Relaxed crystal structures

Zr2TeS (P-6m2), relaxed in r2SCAN:
{"group": "P-6m2", "cell": {"a": 3.614, "c": 7.395}, "sites": [["Zr", "2g", 0, 0, 0.227], ["S", "1c", "1/3", "2/3", 0], ["Te", "1d", "1/3", "2/3", 0.5]]}

HfZrS (P-3m1), relaxed in r2SCAN:
{"group": "P-3m1", "cell": {"a": 3.318, "c": 12.33}, "sites": [["Hf", "2d", "1/3", "2/3", 0.1004], ["Zr", "2d", "1/3", "2/3", 0.3954], ["S", "2d", "1/3", "2/3", 0.7537]]}

HfZrS (P-3m1), relaxed in r2SCAN:
{"group": "P-3m1", "cell": {"a": 3.413, "c": 11.836}, "sites": [["Hf", "2d", "1/3", "2/3", 0.0994], ["Zr", "2d", "1/3", "2/3", 0.396], ["S", "2c", 0, 0, 0.2459]]}

Hf2Zr2S3 (P-3m1), relaxed in r2SCAN:
{"group": "P-3m1", "cell": {"a": 3.432, "c": 12.734}, "sites": [["Hf", "2d", "1/3", "2/3", 0.0914], ["Zr", "2d", "1/3", "2/3", 0.3636], ["S", "2c", 0, 0, 0.2271], ["S", "1b", 0, 0, 0.5]]}

Hf2Zr3S3 (P-6m2), relaxed in r2SCAN:
{"group": "P-6m2", "cell": {"a": 3.423, "c": 15.303}, "sites": [["Zr", "1c", "1/3", "2/3", 0], ["Zr", "2h", "1/3", "2/3", 0.2298], ["Hf", "2i", "2/3", "1/3", 0.3856], ["S", "2g", 0, 0, 0.1137], ["S", "1b", 0, 0, 0.5]]}

Hf4ZrS3 (P-6m2), relaxed in r2SCAN:
{"group": "P-6m2", "cell": {"a": 3.395, "c": 15.234}, "sites": [["Zr", "1c", "1/3", "2/3", 0], ["Hf", "2h", "1/3", "2/3", 0.2309], ["Hf", "2i", "2/3", "1/3", 0.3843], ["S", "2g", 0, 0, 0.1156], ["S", "1b", 0, 0, 0.5]]}

Zr4Te3S (P-6m2), relaxed in r2SCAN:
{"group": "P-6m2", "cell": {"a": 7.492, "c": 3.742}, "sites": [["Zr", "3j", 0.1504, 0.8496, 0], ["Zr", "1e", "2/3", "1/3", 0], ["Te", "3k", 0.498, 0.502, 0.5], ["S", "1b", 0, 0, 0.5]]}

Zr4SBr2 (R3m), relaxed in r2SCAN:
{"group": "R3m", "cell": {"a": 3.49, "c": 46.887}, "sites": [["S", "3a", 0, 0, 0], ["Zr", "3a", 0, 0, 0.7042], ["Zr", "3a", 0, 0, 0.6291], ["Zr", "3a", 0, 0, 0.4217], ["Zr", "3a", 0, 0, 0.245], ["Br", "3a", 0, 0, 0.1288], ["Br", "3a", 0, 0, 0.8712]]}

Zr4Te3S (P-6m2), relaxed in r2SCAN:
{"group": "P-6m2", "cell": {"a": 3.704, "c": 15.18}, "sites": [["Zr", "2g", 0, 0, 0.1093], ["Zr", "2g", 0, 0, 0.37], ["S", "1c", "1/3", "2/3", 0], ["Te", "2h", "1/3", "2/3", 0.2398], ["Te", "1d", "1/3", "2/3", 0.5]]}

HfZrS2 (P-6m2), relaxed in r2SCAN:
{"group": "P-6m2", "cell": {"a": 3.423, "c": 6.902}, "sites": [["Hf", "1a", 0, 0, 0], ["Zr", "1b", 0, 0, 0.5], ["S", "2h", "1/3", "2/3", 0.2462]]}
